Relaxed structures from a DFT study of In on Cu's site at the coherent twin boundary on (111) in Cu (Fm-3m)

They can include metastable forms and reference structures, such as a clean host or a free molecule. Learned potentials proposed many of the starting structures, and made any amorphous part.

A guest at one site (Cu191In), relaxed in r2SCAN:
192
Lattice="7.5852 -4.3793 0 0 8.7586 0 0 0 33.0426" pbc="T T T"
Cu 5.057 -2.92 2.043
Cu 7.584 -2.917 2.029
Cu 3.791 -0.732 2.029
Cu 6.314 -0.726 2.036
Cu 2.528 1.46 2.021
Cu 5.058 1.462 2.029
Cu 1.261 3.649 2.029
Cu 3.795 3.649 2.029
Cu 6.328 3.654 2.036
Cu 0 5.839 2.043
Cu 2.528 5.831 2.036
Cu 1.266 8.027 2.029
Cu 6.328 -3.642 4.103
Cu 5.047 -1.457 4.103
Cu 7.569 -1.45 4.082
Cu 1.264 0.73 4.077
Cu 3.793 0.73 4.077
Cu 6.314 0.737 4.103
Cu 2.528 2.92 4.077
Cu 5.073 2.929 4.082
Cu 1.262 5.099 4.103
Cu 3.795 5.099 4.103
Cu 0.01 7.301 4.103
Cu 2.528 7.28 4.082
Cu 2.528 -0.046 6.101
Cu 1.224 2.213 6.101
Cu 3.833 2.213 6.101
Cu 6.305 -2.178 6.166
Cu 0.009 0.005 6.172
Cu 5.048 0.005 6.172
Cu 7.567 0.008 6.166
Cu 6.337 2.202 6.166
Cu 2.528 4.369 6.172
Cu 5.075 4.387 6.166
Cu 1.266 6.549 6.166
Cu 3.79 6.549 6.166
Cu 5.057 -2.92 8.255
Cu 7.511 -2.91 8.255
Cu 3.822 -0.799 8.255
Cu 6.314 -0.726 8.255
In 2.528 1.46 8.255
Cu 5.131 1.469 8.255
Cu 1.219 3.709 8.255
Cu 3.838 3.709 8.255
Cu 6.327 3.653 8.255
Cu 0 5.839 8.255
Cu 2.528 5.832 8.255
Cu 1.235 7.959 8.255
Cu 6.305 -2.178 10.344
Cu 0.009 0.005 10.338
Cu 5.048 0.005 10.338
Cu 7.567 0.008 10.344
Cu 6.337 2.202 10.344
Cu 2.528 4.369 10.338
Cu 5.075 4.387 10.344
Cu 1.266 6.549 10.344
Cu 3.79 6.549 10.344
Cu 2.528 -0.046 10.409
Cu 1.224 2.213 10.409
Cu 3.833 2.213 10.409
Cu 6.328 -3.642 12.407
Cu 5.047 -1.457 12.407
Cu 7.569 -1.45 12.428
Cu 1.264 0.73 12.433
Cu 3.793 0.73 12.433
Cu 6.314 0.737 12.407
Cu 2.528 2.92 12.433
Cu 5.073 2.929 12.428
Cu 1.262 5.099 12.407
Cu 3.795 5.099 12.407
Cu 0.01 7.301 12.407
Cu 2.528 7.28 12.428
Cu 5.057 -2.92 14.467
Cu 7.584 -2.917 14.481
Cu 3.791 -0.732 14.481
Cu 6.314 -0.726 14.475
Cu 2.528 1.46 14.49
Cu 5.058 1.462 14.481
Cu 1.261 3.649 14.481
Cu 3.795 3.649 14.481
Cu 6.328 3.654 14.475
Cu 0 5.839 14.467
Cu 2.528 5.831 14.475
Cu 1.266 8.027 14.481
Cu 6.319 -2.188 16.534
Cu 0.001 0.001 16.538
Cu 2.528 -0.001 16.541
Cu 5.056 0.001 16.538
Cu 7.583 0.001 16.534
Cu 1.263 2.19 16.541
Cu 3.794 2.19 16.541
Cu 6.323 2.191 16.534
Cu 2.528 4.378 16.538
Cu 5.059 4.38 16.534
Cu 1.264 6.566 16.534
Cu 3.792 6.566 16.534
Cu 6.321 -3.649 18.595
Cu 5.056 -1.46 18.595
Cu 7.584 -1.459 18.595
Cu 1.264 0.73 18.598
Cu 3.793 0.73 18.598
Cu 6.321 0.731 18.595
Cu 2.528 2.919 18.598
Cu 5.058 2.92 18.595
Cu 1.264 5.109 18.595
Cu 3.793 5.109 18.595
Cu 0.001 7.299 18.595
Cu 2.528 7.297 18.595
Cu 5.057 -2.92 20.655
Cu 1.264 -0.73 20.655
Cu 3.792 -0.73 20.655
Cu 6.32 -0.73 20.654
Cu 0 1.46 20.655
Cu 2.528 1.46 20.656
Cu 5.057 1.46 20.655
Cu 1.264 3.649 20.655
Cu 3.793 3.649 20.655
Cu 6.322 3.65 20.654
Cu 0 5.839 20.655
Cu 2.528 5.838 20.654
Cu 3.792 -2.19 22.713
Cu 6.321 -2.19 22.713
Cu 0 0 22.713
Cu 2.528 0 22.713
Cu 5.057 0 22.713
Cu 1.264 2.19 22.713
Cu 3.793 2.19 22.713
Cu 6.321 2.19 22.713
Cu 0 4.379 22.713
Cu 2.528 4.379 22.713
Cu 5.057 4.379 22.713
Cu 1.264 6.569 22.713
Cu 6.321 -3.65 24.776
Cu 2.528 -1.459 24.776
Cu 5.057 -1.46 24.776
Cu 1.264 0.73 24.776
Cu 3.793 0.73 24.776
Cu 6.321 0.73 24.776
Cu 0 2.919 24.776
Cu 2.528 2.92 24.776
Cu 5.057 2.919 24.776
Cu 1.264 5.109 24.776
Cu 3.792 5.109 24.776
Cu 0 7.299 24.776
Cu 3.792 -2.19 26.84
Cu 6.321 -2.19 26.84
Cu 0 0 26.84
Cu 2.528 0 26.84
Cu 5.057 0 26.84
Cu 1.264 2.19 26.84
Cu 3.793 2.19 26.84
Cu 6.321 2.19 26.84
Cu 0 4.379 26.84
Cu 2.528 4.379 26.84
Cu 5.057 4.379 26.84
Cu 1.264 6.569 26.84
Cu 5.057 -2.92 28.898
Cu 1.264 -0.73 28.898
Cu 3.792 -0.73 28.898
Cu 6.32 -0.73 28.898
Cu 0 1.46 28.898
Cu 2.528 1.46 28.897
Cu 5.057 1.46 28.898
Cu 1.264 3.649 28.898
Cu 3.793 3.649 28.898
Cu 6.322 3.65 28.898
Cu 0 5.839 28.898
Cu 2.528 5.838 28.898
Cu 6.321 -3.649 30.958
Cu 5.056 -1.46 30.958
Cu 7.584 -1.459 30.957
Cu 1.264 0.73 30.955
Cu 3.793 0.73 30.955
Cu 6.321 0.731 30.958
Cu 2.528 2.919 30.955
Cu 5.058 2.92 30.957
Cu 1.264 5.109 30.958
Cu 3.793 5.109 30.958
Cu 0.001 7.299 30.958
Cu 2.528 7.297 30.957
Cu 6.319 -2.188 33.019
Cu 0.001 0.001 33.015
Cu 2.528 -0.001 33.012
Cu 5.056 0.001 33.015
Cu 7.583 0.001 33.019
Cu 1.263 2.19 33.012
Cu 3.794 2.19 33.012
Cu 6.323 2.191 33.019
Cu 2.528 4.378 33.015
Cu 5.059 4.38 33.019
Cu 1.264 6.566 33.019
Cu 3.792 6.566 33.019

A guest at one site (Cu191In), relaxed in r2SCAN:
192
Lattice="7.5852 -4.3793 0 0 8.7586 0 0 0 33.0426" pbc="T T T"
Cu 5.04 -2.91 2.018
Cu 1.265 -0.73 2.013
Cu 3.786 -0.723 2.04
Cu 6.318 -0.739 2.04
Cu 0 1.46 2.013
Cu 2.545 1.469 2.018
Cu 5.066 1.462 2.04
Cu 1.267 3.64 2.04
Cu 6.32 3.649 2.013
Cu 3.799 3.657 2.04
Cu 0 5.82 2.018
Cu 2.519 5.841 2.04
Cu 6.28 -3.626 4.037
Cu 1.305 0.753 4.037
Cu 0 7.252 4.037
Cu 2.521 -1.455 4.107
Cu 5.039 -1.452 4.104
Cu 3.808 0.741 4.104
Cu 6.323 0.711 4.104
Cu 0 2.911 4.107
Cu 2.546 2.927 4.104
Cu 5.065 2.924 4.107
Cu 1.262 5.09 4.104
Cu 3.777 5.12 4.104
Cu 3.791 -2.189 6.188
Cu 6.283 -2.126 6.186
In 0 0 6.187
Cu 2.603 0.001 6.186
Cu 5.057 0 6.187
Cu 6.285 2.125 6.186
Cu 3.794 2.19 6.188
Cu 1.303 2.253 6.186
Cu 0 4.378 6.188
Cu 2.528 4.379 6.187
Cu 4.983 4.381 6.186
Cu 1.3 6.504 6.186
Cu 5.062 -2.923 8.274
Cu 1.305 -0.753 8.337
Cu 3.807 -0.738 8.276
Cu 6.321 -0.713 8.276
Cu 0 1.507 8.337
Cu 2.523 1.457 8.274
Cu 5.043 1.451 8.276
Cu 3.778 3.641 8.276
Cu 6.28 3.626 8.337
Cu 1.264 3.666 8.276
Cu 0 5.845 8.274
Cu 2.542 5.831 8.276
Cu 3.788 -2.187 10.348
Cu 3.797 2.192 10.348
Cu 0 4.374 10.348
Cu 6.311 -2.185 10.359
Cu 0 0 10.364
Cu 2.537 0.006 10.359
Cu 5.057 0 10.351
Cu 1.274 2.194 10.359
Cu 6.322 2.179 10.359
Cu 2.528 4.379 10.351
Cu 5.048 4.385 10.359
Cu 1.264 6.558 10.359
Cu 6.319 -3.649 12.416
Cu 2.526 -1.459 12.413
Cu 5.053 -1.459 12.413
Cu 1.266 0.731 12.416
Cu 3.795 0.733 12.413
Cu 6.322 0.726 12.413
Cu 0 2.917 12.413
Cu 2.532 2.92 12.413
Cu 5.059 2.921 12.413
Cu 1.263 5.106 12.413
Cu 3.79 5.112 12.413
Cu 0 7.297 12.416
Cu 5.056 -2.919 14.473
Cu 1.264 -0.73 14.473
Cu 3.792 -0.729 14.471
Cu 6.321 -0.731 14.471
Cu 0 1.459 14.473
Cu 2.529 1.46 14.473
Cu 5.058 1.46 14.471
Cu 1.264 3.648 14.471
Cu 6.321 3.65 14.473
Cu 3.793 3.65 14.471
Cu 0 5.838 14.473
Cu 2.527 5.839 14.471
Cu 3.792 -2.19 16.531
Cu 6.321 -2.19 16.531
Cu 0 0 16.532
Cu 2.528 0 16.531
Cu 5.057 0 16.53
Cu 1.264 2.19 16.531
Cu 3.793 2.19 16.531
Cu 6.321 2.19 16.531
Cu 0 4.379 16.531
Cu 2.528 4.379 16.53
Cu 5.057 4.379 16.531
Cu 1.264 6.569 16.531
Cu 6.321 -3.649 18.59
Cu 2.529 -1.46 18.59
Cu 5.057 -1.46 18.59
Cu 1.264 0.73 18.59
Cu 3.793 0.73 18.59
Cu 6.321 0.73 18.59
Cu 0 2.92 18.59
Cu 2.529 2.92 18.59
Cu 5.057 2.919 18.59
Cu 1.264 5.109 18.59
Cu 3.792 5.109 18.59
Cu 0 7.299 18.59
Cu 5.057 -2.919 20.649
Cu 1.264 -0.73 20.649
Cu 3.793 -0.73 20.649
Cu 6.321 -0.73 20.649
Cu 0 1.46 20.649
Cu 2.529 1.46 20.649
Cu 5.057 1.46 20.649
Cu 1.264 3.649 20.649
Cu 3.793 3.649 20.649
Cu 6.321 3.649 20.649
Cu 0 5.839 20.649
Cu 2.528 5.839 20.649
Cu 3.793 -2.19 22.707
Cu 6.321 -2.19 22.707
Cu 0 0 22.707
Cu 2.528 0 22.707
Cu 5.057 0 22.708
Cu 1.264 2.19 22.707
Cu 3.793 2.19 22.707
Cu 6.321 2.19 22.707
Cu 0 4.379 22.707
Cu 2.528 4.379 22.708
Cu 5.057 4.379 22.707
Cu 1.264 6.569 22.707
Cu 6.321 -3.649 24.771
Cu 2.528 -1.46 24.771
Cu 5.057 -1.46 24.771
Cu 1.264 0.73 24.771
Cu 3.792 0.73 24.771
Cu 6.321 0.73 24.771
Cu 0 2.92 24.771
Cu 2.528 2.919 24.771
Cu 5.057 2.919 24.771
Cu 1.264 5.109 24.771
Cu 3.793 5.109 24.771
Cu 0 7.299 24.771
Cu 3.792 -2.189 26.835
Cu 6.321 -2.19 26.835
Cu 0 0 26.833
Cu 2.528 0 26.835
Cu 5.057 0 26.835
Cu 1.265 2.19 26.835
Cu 3.793 2.19 26.835
Cu 6.321 2.189 26.835
Cu 0 4.379 26.835
Cu 2.528 4.379 26.835
Cu 5.057 4.38 26.835
Cu 1.264 6.569 26.835
Cu 5.055 -2.919 28.893
Cu 1.264 -0.73 28.891
Cu 3.792 -0.729 28.894
Cu 6.32 -0.731 28.894
Cu 0 1.459 28.891
Cu 2.53 1.461 28.893
Cu 5.058 1.46 28.894
Cu 1.265 3.649 28.894
Cu 6.321 3.65 28.891
Cu 3.793 3.65 28.894
Cu 0 5.837 28.893
Cu 2.527 5.839 28.894
Cu 6.32 -3.649 30.948
Cu 1.265 0.731 30.948
Cu 0 7.298 30.948
Cu 2.527 -1.459 30.951
Cu 5.054 -1.459 30.955
Cu 3.795 0.731 30.955
Cu 6.321 0.727 30.955
Cu 0 2.918 30.951
Cu 2.531 2.921 30.955
Cu 5.058 2.92 30.951
Cu 1.264 5.107 30.955
Cu 3.79 5.111 30.955
Cu 3.785 -2.185 33.014
Cu 6.318 -2.19 33.008
Cu 0 0 32.999
Cu 2.53 0.003 33.008
Cu 5.057 0 33.021
Cu 1.267 2.189 33.008
Cu 3.8 2.194 33.014
Cu 6.323 2.187 33.008
Cu 0 4.371 33.014
Cu 2.528 4.379 33.021
Cu 5.056 4.382 33.008
Cu 1.262 6.567 33.008

A guest at one site (Cu191In), relaxed in r2SCAN:
192
Lattice="7.5852 -4.3793 0 0 8.7586 0 0 0 33.0426" pbc="T T T"
Cu 5.042 -2.909 2.039
Cu 7.545 -2.896 1.972
Cu 3.785 -0.725 2.042
Cu 6.304 -0.722 2.039
Cu 2.569 1.483 1.972
Cu 5.072 1.471 2.039
Cu 1.264 3.641 2.042
Cu 3.81 3.657 2.039
Cu 6.329 3.654 2.042
Cu 0.002 5.82 2.039
Cu 2.526 5.82 2.039
Cu 1.264 7.982 1.972
Cu 5.056 -1.459 4.124
Cu 7.548 -1.396 4.123
In 1.264 0.73 4.121
Cu 3.866 0.73 4.123
Cu 6.321 0.73 4.123
Cu 5.057 2.92 4.124
Cu 7.549 2.855 4.123
Cu 2.566 2.983 4.123
Cu 1.264 5.109 4.124
Cu 3.793 5.109 4.123
Cu 6.247 5.11 4.123
Cu 2.565 7.235 4.123
Cu 3.809 -2.197 6.207
Cu 6.328 -2.194 6.203
Cu 5.072 -0.01 6.207
Cu 3.786 2.186 6.203
Cu 6.305 2.182 6.207
Cu 0.002 4.397 6.207
Cu 2.527 4.397 6.207
Cu 5.042 4.369 6.207
Cu 1.264 6.577 6.203
Cu 2.569 -0.023 6.271
Cu 1.264 2.236 6.271
Cu 7.545 4.356 6.271
Cu 1.264 -0.731 8.298
Cu 3.808 -0.739 8.296
Cu 6.329 -0.731 8.276
Cu -0.001 1.46 8.298
Cu 2.529 1.46 8.298
Cu 5.052 1.453 8.276
Cu 7.582 1.467 8.276
Cu 3.785 3.648 8.276
Cu 6.306 3.641 8.296
Cu 1.264 3.667 8.296
Cu 2.531 5.847 8.276
Cu 5.062 5.833 8.276
Cu 6.318 -2.188 10.349
Cu 5.059 0.001 10.35
Cu 7.583 0.002 10.35
Cu 3.795 2.191 10.349
Cu 6.32 2.187 10.35
Cu 2.53 4.381 10.35
Cu 5.054 4.38 10.35
Cu 1.264 6.566 10.349
Cu 3.793 6.566 10.35
Cu 2.531 -0.001 10.355
Cu 1.264 2.192 10.355
Cu 7.583 4.378 10.355
Cu 6.32 -3.649 12.409
Cu 5.056 -1.459 12.408
Cu 7.584 -1.459 12.409
Cu 1.264 0.73 12.409
Cu 3.793 0.731 12.409
Cu 6.321 0.73 12.409
Cu 2.53 2.92 12.409
Cu 5.058 2.92 12.408
Cu 1.264 5.108 12.408
Cu 3.793 5.109 12.409
Cu 0 7.298 12.409
Cu 2.528 7.298 12.409
Cu 5.057 -2.919 14.468
Cu 1.264 -0.73 14.467
Cu 3.792 -0.73 14.467
Cu 6.32 -0.73 14.468
Cu 0 1.46 14.467
Cu 2.528 1.46 14.467
Cu 5.057 1.46 14.468
Cu 1.264 3.649 14.467
Cu 3.793 3.649 14.468
Cu 6.321 3.65 14.467
Cu 0 5.839 14.468
Cu 2.528 5.839 14.468
Cu 3.793 -2.19 16.526
Cu 6.321 -2.19 16.526
Cu 0 0 16.526
Cu 2.528 0 16.526
Cu 5.057 0 16.526
Cu 1.264 2.189 16.526
Cu 3.792 2.189 16.526
Cu 6.321 2.19 16.526
Cu 0 4.379 16.526
Cu 2.528 4.379 16.526
Cu 5.057 4.379 16.526
Cu 1.264 6.569 16.526
Cu 6.321 -3.649 18.585
Cu 2.528 -1.46 18.585
Cu 5.057 -1.46 18.585
Cu 1.264 0.73 18.585
Cu 3.793 0.73 18.585
Cu 6.321 0.73 18.585
Cu 0 2.92 18.585
Cu 2.528 2.92 18.585
Cu 5.057 2.919 18.585
Cu 1.264 5.109 18.585
Cu 3.793 5.109 18.585
Cu 0 7.299 18.585
Cu 5.057 -2.92 20.644
Cu 1.264 -0.73 20.644
Cu 3.793 -0.73 20.644
Cu 6.321 -0.73 20.644
Cu 0 1.46 20.644
Cu 2.528 1.46 20.644
Cu 5.057 1.46 20.644
Cu 1.264 3.65 20.644
Cu 3.793 3.649 20.644
Cu 6.321 3.649 20.644
Cu 0 5.839 20.644
Cu 2.528 5.839 20.644
Cu 3.793 -2.19 22.702
Cu 6.321 -2.19 22.702
Cu 0 0 22.702
Cu 2.529 0 22.702
Cu 5.057 0 22.702
Cu 1.264 2.19 22.702
Cu 3.793 2.19 22.702
Cu 6.321 2.19 22.702
Cu 0 4.379 22.702
Cu 2.528 4.379 22.702
Cu 5.057 4.379 22.702
Cu 1.264 6.569 22.702
Cu 6.321 -3.649 24.766
Cu 2.528 -1.46 24.766
Cu 5.056 -1.459 24.766
Cu 1.264 0.73 24.764
Cu 3.793 0.73 24.766
Cu 6.321 0.73 24.766
Cu 0 2.919 24.766
Cu 2.529 2.919 24.766
Cu 5.057 2.92 24.766
Cu 1.264 5.109 24.766
Cu 3.793 5.109 24.766
Cu 0 7.299 24.766
Cu 3.792 -2.19 26.83
Cu 6.32 -2.189 26.83
Cu 0 0 26.827
Cu 2.528 0 26.827
Cu 5.056 0.001 26.83
Cu 1.264 2.189 26.827
Cu 3.794 2.19 26.83
Cu 6.322 2.189 26.83
Cu -0.001 4.379 26.83
Cu 2.529 4.379 26.83
Cu 5.057 4.38 26.83
Cu 1.264 6.567 26.83
Cu 5.055 -2.918 28.89
Cu 7.584 -2.919 28.883
Cu 3.791 -0.729 28.886
Cu 6.319 -0.729 28.89
Cu 2.53 1.46 28.883
Cu 5.059 1.461 28.89
Cu 1.264 3.647 28.886
Cu 3.795 3.65 28.89
Cu 6.323 3.65 28.886
Cu 0 5.836 28.89
Cu 2.528 5.836 28.89
Cu 1.264 8.027 28.883
Cu 6.32 -3.647 30.943
Cu 5.049 -1.455 30.949
Cu 7.582 -1.46 30.943
Cu 1.264 0.73 30.934
Cu 3.794 0.733 30.943
Cu 2.531 2.919 30.943
Cu 5.064 2.924 30.949
Cu 1.264 5.1 30.949
Cu 0.002 7.296 30.943
Cu 2.527 7.296 30.943
Cu 6.321 0.73 30.956
Cu 3.793 5.109 30.956
Cu 6.304 -2.18 32.996
Cu -0.001 0 32.991
Cu 2.529 0 32.991
Cu 5.05 0.007 33.018
Cu 7.582 -0.009 33.018
Cu 1.264 2.19 32.991
Cu 3.809 2.199 32.996
Cu 6.331 2.192 33.018
Cu 2.531 4.37 33.018
Cu 5.064 4.387 33.018
Cu 1.264 6.55 32.996
Cu 3.783 6.571 33.018

A guest at one site (Cu191In), relaxed in r2SCAN:
192
Lattice="7.5852 -4.3793 0 0 8.7586 0 0 0 33.0426" pbc="T T T"
Cu 5.057 -2.92 2.059
Cu 7.511 -2.919 2.059
Cu 3.83 -0.794 2.059
Cu 6.321 -0.73 2.059
In 2.528 1.46 2.058
Cu 5.131 1.46 2.059
Cu 6.321 3.649 2.059
Cu 1.227 3.713 2.059
Cu 3.83 3.713 2.059
Cu 0 5.839 2.059
Cu 2.528 5.839 2.059
Cu 1.227 7.965 2.059
Cu 2.528 -1.451 4.14
Cu 5.074 -1.467 4.143
Cu 6.336 0.719 4.143
Cu 0.007 2.915 4.14
Cu 5.049 2.915 4.14
Cu 7.568 2.912 4.143
Cu 1.266 5.128 4.143
Cu 3.791 5.128 4.143
Cu 6.306 5.098 4.143
Cu 1.224 0.707 4.209
Cu 3.833 0.707 4.209
Cu 2.528 2.966 4.209
Cu 3.796 -2.181 6.207
Cu 6.327 -2.197 6.207
Cu 2.528 -0.001 6.232
Cu 5.073 -0.01 6.228
Cu 1.263 2.19 6.232
Cu 3.793 2.19 6.232
Cu 6.315 2.183 6.207
Cu 0.009 4.377 6.207
Cu 2.528 4.398 6.228
Cu 5.047 4.377 6.207
Cu 7.569 4.37 6.228
Cu 1.261 6.578 6.207
Cu 5.057 -2.92 8.274
Cu 7.584 -2.922 8.285
Cu 3.795 -0.73 8.285
Cu 6.327 -0.734 8.279
Cu 2.528 1.46 8.293
Cu 5.058 1.457 8.285
Cu 6.315 3.646 8.279
Cu 1.266 3.651 8.285
Cu 3.791 3.651 8.285
Cu 0 5.839 8.274
Cu 2.528 5.846 8.279
Cu 1.262 8.029 8.285
Cu 3.793 -2.191 10.344
Cu 6.32 -2.19 10.344
Cu 2.528 -0.001 10.348
Cu 5.058 -0.001 10.346
Cu 1.263 2.19 10.348
Cu 3.794 2.19 10.348
Cu 6.322 2.189 10.344
Cu 0 4.38 10.344
Cu 2.528 4.381 10.346
Cu 5.057 4.38 10.344
Cu 7.584 4.378 10.346
Cu 1.263 6.568 10.344
Cu 6.321 -3.649 12.404
Cu 5.056 -1.46 12.404
Cu 7.584 -1.459 12.404
Cu 1.264 0.73 12.404
Cu 3.793 0.73 12.404
Cu 6.321 0.73 12.404
Cu 2.528 2.92 12.404
Cu 5.058 2.92 12.404
Cu 1.264 5.109 12.404
Cu 3.793 5.109 12.404
Cu 0 7.299 12.404
Cu 2.528 7.298 12.404
Cu 5.057 -2.92 14.463
Cu 1.264 -0.73 14.462
Cu 3.792 -0.73 14.462
Cu 6.321 -0.73 14.463
Cu 0 1.46 14.462
Cu 2.528 1.46 14.462
Cu 5.057 1.46 14.462
Cu 1.264 3.649 14.462
Cu 3.793 3.649 14.462
Cu 6.321 3.65 14.463
Cu 0 5.839 14.463
Cu 2.528 5.839 14.463
Cu 3.792 -2.189 16.521
Cu 6.321 -2.19 16.521
Cu 0 0 16.521
Cu 2.528 0 16.521
Cu 5.057 0 16.521
Cu 1.264 2.19 16.521
Cu 3.792 2.19 16.521
Cu 6.321 2.19 16.521
Cu 0 4.379 16.521
Cu 2.528 4.379 16.521
Cu 5.057 4.379 16.521
Cu 1.264 6.569 16.521
Cu 6.321 -3.65 18.58
Cu 2.528 -1.459 18.58
Cu 5.057 -1.46 18.58
Cu 1.264 0.73 18.58
Cu 3.793 0.73 18.58
Cu 6.321 0.73 18.58
Cu 0 2.919 18.58
Cu 2.528 2.919 18.58
Cu 5.057 2.919 18.58
Cu 1.264 5.109 18.58
Cu 3.792 5.109 18.58
Cu 0 7.299 18.58
Cu 5.057 -2.92 20.638
Cu 1.264 -0.73 20.639
Cu 3.793 -0.73 20.639
Cu 6.321 -0.73 20.639
Cu 0 1.46 20.639
Cu 2.528 1.46 20.639
Cu 5.057 1.46 20.639
Cu 1.264 3.65 20.639
Cu 3.793 3.65 20.639
Cu 6.321 3.649 20.639
Cu 0 5.839 20.638
Cu 2.528 5.839 20.639
Cu 3.793 -2.19 22.697
Cu 6.321 -2.19 22.697
Cu 0 0 22.697
Cu 2.528 0 22.696
Cu 5.057 0 22.697
Cu 1.264 2.19 22.696
Cu 3.793 2.19 22.696
Cu 6.321 2.19 22.697
Cu 0 4.379 22.697
Cu 2.528 4.38 22.697
Cu 5.057 4.379 22.697
Cu 1.264 6.569 22.697
Cu 6.321 -3.649 24.761
Cu 5.056 -1.46 24.761
Cu 7.584 -1.459 24.76
Cu 1.264 0.73 24.758
Cu 3.792 0.73 24.758
Cu 6.321 0.731 24.761
Cu 2.528 2.919 24.758
Cu 5.058 2.92 24.76
Cu 1.264 5.109 24.761
Cu 3.793 5.109 24.761
Cu 0.001 7.299 24.761
Cu 2.528 7.297 24.76
Cu 6.319 -2.188 26.826
Cu 0.002 0.001 26.822
Cu 2.528 -0.001 26.819
Cu 5.055 0.001 26.822
Cu 7.583 0.001 26.826
Cu 1.263 2.19 26.819
Cu 3.794 2.19 26.819
Cu 6.323 2.191 26.826
Cu 2.528 4.377 26.822
Cu 5.059 4.38 26.826
Cu 1.264 6.566 26.826
Cu 3.792 6.566 26.826
Cu 5.057 -2.92 28.891
Cu 7.584 -2.917 28.878
Cu 3.791 -0.732 28.878
Cu 6.313 -0.725 28.885
Cu 2.528 1.46 28.87
Cu 5.058 1.463 28.878
Cu 1.261 3.649 28.878
Cu 3.796 3.649 28.878
Cu 6.329 3.654 28.885
Cu 0 5.839 28.891
Cu 2.528 5.83 28.885
Cu 1.266 8.026 28.878
Cu 7.568 -1.45 30.931
Cu 1.264 0.729 30.926
Cu 3.793 0.729 30.926
Cu 2.528 2.92 30.926
Cu 5.074 2.929 30.931
Cu 2.528 7.279 30.931
Cu 6.328 -3.642 30.953
Cu 5.047 -1.458 30.953
Cu 6.314 0.737 30.953
Cu 1.261 5.1 30.953
Cu 3.796 5.1 30.953
Cu 0.01 7.301 30.953
Cu 6.306 -2.179 33.017
Cu 0.008 0.004 33.02
Cu 2.528 -0.047 32.95
Cu 5.049 0.004 33.02
Cu 7.568 0.008 33.017
Cu 1.224 2.213 32.95
Cu 3.833 2.213 32.95
Cu 6.336 2.201 33.017
Cu 2.528 4.371 33.02
Cu 5.074 4.387 33.017
Cu 1.266 6.55 33.017
Cu 3.791 6.55 33.017
